Relaxed structures from a DFT study of cyclo[C(O)CCHCH2CCHCHCH2] adsorbed on Rh(211)

They can include metastable forms and reference structures, such as a clean host or a free molecule. Learned potentials proposed many of the starting structures, and made any amorphous part.

A slab (C8H7ORh72), relaxed in rev-vdW-DF2 with the first 36 atoms held:
88
Lattice="10.4379 0 0 -2.0876 10.227 0 0 0 25" pbc="T T F"
Rh 9.394 0.852 6
Rh 7.307 2.557 6
Rh 5.219 4.261 6
Rh 3.131 5.966 6
Rh 1.044 7.67 6
Rh -1.044 9.375 6
Rh 3.479 0 6.778
Rh 1.392 1.704 6.778
Rh -0.696 3.409 6.778
Rh 7.654 5.114 6.778
Rh 5.567 6.818 6.778
Rh 3.479 8.523 6.778
Rh 5.915 0.852 7.556
Rh 3.827 2.557 7.556
Rh 1.74 4.261 7.556
Rh -0.348 5.966 7.556
Rh 8.002 7.67 7.556
Rh 5.915 9.375 7.556
Rh 0 0 8.334
Rh 8.35 1.704 8.334
Rh 6.263 3.409 8.334
Rh 4.175 5.114 8.334
Rh 2.088 6.818 8.334
Rh 0 8.523 8.334
Rh 2.436 0.852 9.112
Rh 0.348 2.557 9.112
Rh 8.698 4.261 9.112
Rh 6.611 5.966 9.112
Rh 4.523 7.67 9.112
Rh 2.436 9.375 9.112
Rh 6.959 0 9.89
Rh 4.871 1.704 9.89
Rh 2.783 3.409 9.89
Rh 0.696 5.114 9.89
Rh -1.392 6.818 9.89
Rh 6.959 8.523 9.89
Rh 7.308 2.538 10.64
Rh -1.036 9.376 10.643
Rh 9.391 0.842 10.65
Rh 5.211 4.257 10.659
Rh 3.124 5.951 10.669
Rh 1.046 7.663 10.659
Rh 1.379 1.699 11.392
Rh 9.718 3.388 11.406
Rh 7.649 5.096 11.395
Rh 3.468 8.486 11.429
Rh 1.387 10.206 11.399
Rh 5.533 6.788 11.454
Rh 5.9 0.862 12.188
Rh 3.815 2.557 12.17
Rh 1.746 4.261 12.184
Rh -0.367 5.961 12.184
Rh 8.025 7.687 12.156
Rh 5.902 9.368 12.162
Rh 0.015 0.004 13.009
Rh 8.348 1.68 13.009
Rh 6.257 3.383 13.043
Rh 2.094 6.803 13.031
Rh 0.012 8.518 13.034
Rh 4.175 5.085 13.261
Rh 2.4 0.804 13.69
Rh 0.324 2.536 13.692
Rh 2.427 9.375 13.705
Rh 8.704 4.208 13.813
Rh 6.655 5.969 13.76
Rh 4.51 7.658 13.886
Rh 6.911 0.003 14.41
Rh 0.667 5.077 14.419
Rh 6.925 8.576 14.405
Rh 4.831 1.643 14.464
Rh 2.634 3.347 14.461
Rh -1.389 6.817 14.497
C 6.266 4.285 14.84
C 4.876 4.524 15.297
C 7.524 4.03 15.583
O 4.258 3.34 15.694
C 7.393 6.435 15.668
C 4.956 7.098 15.925
H 7.671 3.021 16
C 6.404 7.437 16.074
C 4.497 5.67 16.241
H 3.397 5.667 16.297
C 7.768 5.21 16.512
H 4.331 7.815 16.48
H 8.811 5.25 16.872
H 6.665 8.136 16.894
H 4.859 5.392 17.256
H 7.124 5.147 17.415

A slab (C8H7ORh72), relaxed in rev-vdW-DF2 with the first 36 atoms held:
88
Lattice="10.4379 0 0 -2.0876 10.227 0 0 0 25" pbc="T T F"
Rh 9.394 0.852 6
Rh 7.307 2.557 6
Rh 5.219 4.261 6
Rh 3.131 5.966 6
Rh 1.044 7.67 6
Rh -1.044 9.375 6
Rh 3.479 0 6.778
Rh 1.392 1.704 6.778
Rh -0.696 3.409 6.778
Rh 7.654 5.114 6.778
Rh 5.567 6.818 6.778
Rh 3.479 8.523 6.778
Rh 5.915 0.852 7.556
Rh 3.827 2.557 7.556
Rh 1.74 4.261 7.556
Rh -0.348 5.966 7.556
Rh 8.002 7.67 7.556
Rh 5.915 9.375 7.556
Rh 0 0 8.334
Rh 8.35 1.704 8.334
Rh 6.263 3.409 8.334
Rh 4.175 5.114 8.334
Rh 2.088 6.818 8.334
Rh 0 8.523 8.334
Rh 2.436 0.852 9.112
Rh 0.348 2.557 9.112
Rh 8.698 4.261 9.112
Rh 6.611 5.966 9.112
Rh 4.523 7.67 9.112
Rh 2.436 9.375 9.112
Rh 6.959 0 9.89
Rh 4.871 1.704 9.89
Rh 2.783 3.409 9.89
Rh 0.696 5.114 9.89
Rh -1.392 6.818 9.89
Rh 6.959 8.523 9.89
Rh 9.385 0.841 10.639
Rh 7.291 2.545 10.644
Rh 5.212 4.259 10.643
Rh 3.133 5.96 10.641
Rh 1.025 7.655 10.67
Rh -1.057 9.353 10.665
Rh 1.382 1.685 11.405
Rh 9.725 3.38 11.406
Rh 7.634 5.091 11.405
Rh 5.555 6.799 11.403
Rh 3.468 8.502 11.407
Rh 1.368 10.204 11.411
Rh 5.912 0.863 12.168
Rh 3.82 2.552 12.171
Rh 1.731 4.244 12.169
Rh -0.349 5.951 12.174
Rh 7.972 7.676 12.224
Rh 5.932 9.371 12.193
Rh 0.005 0.008 13.028
Rh 8.327 1.699 12.972
Rh 6.248 3.401 13.027
Rh 4.165 5.108 13.042
Rh 2.101 6.801 13.028
Rh 0.042 8.514 13.033
Rh 8.688 4.233 13.691
Rh 6.581 5.943 13.694
Rh 4.521 7.644 13.69
Rh 2.468 9.369 13.707
Rh 2.423 0.852 13.794
Rh 0.295 2.549 13.788
Rh 6.943 0.011 14.444
Rh 4.845 1.662 14.416
Rh 2.767 3.395 14.414
Rh 0.676 5.061 14.409
Rh 8.973 6.648 14.445
Rh 7.062 8.533 14.67
C 0.819 0.252 14.986
O -0.357 8.271 15.16
C 0.098 1.402 15.557
C -1.224 9.187 15.615
C 6.249 10.207 15.831
H 8.555 2.092 16.067
C 9.164 1.186 16.232
H 0.732 2.023 16.216
C 6.172 8.967 16.578
H 5.205 8.481 16.74
C 7.345 8.245 16.892
C -1.726 8.892 17.023
H 9.329 1.138 17.327
H 7.225 7.234 17.288
H -1.016 8.194 17.49
H -1.756 9.808 17.633

A slab (C8H7ORh72), relaxed in rev-vdW-DF2 with the first 36 atoms held:
88
Lattice="10.4379 0 0 -2.0876 10.227 0 0 0 25" pbc="T T F"
Rh 9.394 0.852 6
Rh 7.307 2.557 6
Rh 5.219 4.261 6
Rh 3.131 5.966 6
Rh 1.044 7.67 6
Rh -1.044 9.375 6
Rh 3.479 0 6.778
Rh 1.392 1.704 6.778
Rh -0.696 3.409 6.778
Rh 7.654 5.114 6.778
Rh 5.567 6.818 6.778
Rh 3.479 8.523 6.778
Rh 5.915 0.852 7.556
Rh 3.827 2.557 7.556
Rh 1.74 4.261 7.556
Rh -0.348 5.966 7.556
Rh 8.002 7.67 7.556
Rh 5.915 9.375 7.556
Rh 0 0 8.334
Rh 8.35 1.704 8.334
Rh 6.263 3.409 8.334
Rh 4.175 5.114 8.334
Rh 2.088 6.818 8.334
Rh 0 8.523 8.334
Rh 2.436 0.852 9.112
Rh 0.348 2.557 9.112
Rh 8.698 4.261 9.112
Rh 6.611 5.966 9.112
Rh 4.523 7.67 9.112
Rh 2.436 9.375 9.112
Rh 6.959 0 9.89
Rh 4.871 1.704 9.89
Rh 2.783 3.409 9.89
Rh 0.696 5.114 9.89
Rh -1.392 6.818 9.89
Rh 6.959 8.523 9.89
Rh 7.293 2.547 10.648
Rh 5.211 4.246 10.65
Rh 3.113 5.963 10.635
Rh 1.026 7.663 10.649
Rh 9.384 0.841 10.654
Rh -1.047 9.368 10.653
Rh 1.38 1.694 11.396
Rh 9.711 3.399 11.414
Rh 7.628 5.074 11.442
Rh 5.555 6.794 11.393
Rh 3.464 8.508 11.393
Rh 1.381 10.217 11.396
Rh 5.919 0.854 12.194
Rh 3.832 2.553 12.187
Rh 1.732 4.273 12.164
Rh -0.396 5.956 12.217
Rh 8.016 7.669 12.197
Rh 5.934 9.365 12.187
Rh 8.376 1.671 12.972
Rh 4.127 5.132 12.964
Rh 2.062 6.821 13.021
Rh 0.006 8.55 13.018
Rh 8.342 10.208 13.04
Rh 6.23 3.452 13.125
Rh 2.432 0.847 13.709
Rh 0.369 2.539 13.686
Rh 6.56 5.956 13.715
Rh 4.456 7.694 13.664
Rh 2.412 9.383 13.705
Rh 8.712 4.182 13.931
Rh 2.74 3.371 14.419
Rh 0.726 5.062 14.412
Rh 4.829 10.158 14.431
Rh 4.901 1.722 14.477
Rh -1.308 6.791 14.461
Rh 6.84 8.44 14.542
C 6.127 3.282 15.197
H 7.86 1.979 15.335
C 7.546 3.038 15.462
C 5.606 5.817 15.641
H 4.633 6.338 15.639
C 6.749 6.684 15.684
H 4.338 4.163 16.015
C 8.545 3.852 16.082
C 5.436 4.345 16.061
C 8.058 6.4 16.284
H 9.433 3.274 16.365
O 8.891 7.398 16.454
C 8.371 5.079 16.971
H 5.718 4.188 17.12
H 9.321 5.245 17.499
H 7.605 4.885 17.744

A slab (C8H7ORh72), relaxed in rev-vdW-DF2 with the first 36 atoms held:
88
Lattice="10.4379 0 0 -2.0876 10.227 0 0 0 25" pbc="T T F"
Rh 9.394 0.852 6
Rh 7.307 2.557 6
Rh 5.219 4.261 6
Rh 3.131 5.966 6
Rh 1.044 7.67 6
Rh -1.044 9.375 6
Rh 3.479 0 6.778
Rh 1.392 1.704 6.778
Rh -0.696 3.409 6.778
Rh 7.654 5.114 6.778
Rh 5.567 6.818 6.778
Rh 3.479 8.523 6.778
Rh 5.915 0.852 7.556
Rh 3.827 2.557 7.556
Rh 1.74 4.261 7.556
Rh -0.348 5.966 7.556
Rh 8.002 7.67 7.556
Rh 5.915 9.375 7.556
Rh 0 0 8.334
Rh 8.35 1.704 8.334
Rh 6.263 3.409 8.334
Rh 4.175 5.114 8.334
Rh 2.088 6.818 8.334
Rh 0 8.523 8.334
Rh 2.436 0.852 9.112
Rh 0.348 2.557 9.112
Rh 8.698 4.261 9.112
Rh 6.611 5.966 9.112
Rh 4.523 7.67 9.112
Rh 2.436 9.375 9.112
Rh 6.959 0 9.89
Rh 4.871 1.704 9.89
Rh 2.783 3.409 9.89
Rh 0.696 5.114 9.89
Rh -1.392 6.818 9.89
Rh 6.959 8.523 9.89
Rh 3.12 5.956 10.647
Rh 9.39 0.837 10.667
Rh 7.298 2.552 10.655
Rh 5.213 4.249 10.659
Rh 1.031 7.665 10.654
Rh -1.059 9.365 10.675
Rh 1.374 1.657 11.428
Rh 9.732 3.388 11.387
Rh 7.645 5.104 11.391
Rh 5.549 6.804 11.397
Rh 3.454 8.503 11.412
Rh 1.361 10.188 11.421
Rh 5.904 0.846 12.177
Rh 3.843 2.554 12.178
Rh 1.759 4.247 12.182
Rh -0.343 5.962 12.161
Rh 8 7.681 12.172
Rh 5.928 9.379 12.18
Rh 8.342 1.698 13.022
Rh 6.257 3.412 13.044
Rh 4.164 5.114 13.011
Rh 2.075 6.813 12.997
Rh -0.011 8.547 13.183
Rh 0.021 0.068 13.313
Rh 0.307 2.618 13.68
Rh 8.667 4.238 13.691
Rh 6.561 5.933 13.701
Rh 4.517 7.64 13.693
Rh 2.464 0.927 13.781
Rh 2.456 9.319 13.772
Rh 2.778 3.488 14.443
Rh 0.648 5.095 14.403
Rh 9.01 6.717 14.406
Rh 4.871 10.162 14.414
Rh 4.915 1.615 14.486
Rh 6.92 8.419 14.451
C -0.408 8.281 15.183
C -1.996 10.22 15.466
C 3.532 0.5 15.589
C -1.704 8.756 15.676
H 9.496 0.246 15.779
C 1.806 9.331 15.789
C 2.379 1.306 15.944
H 1.318 7.265 15.985
C 0.787 8.232 16.1
O 2.623 2.601 16.212
C 0.982 0.885 16.38
H 2.727 9.205 16.38
H 0.45 1.837 16.542
H 8.498 8.406 16.703
H 0.461 8.302 17.16
H 1.036 0.388 17.371
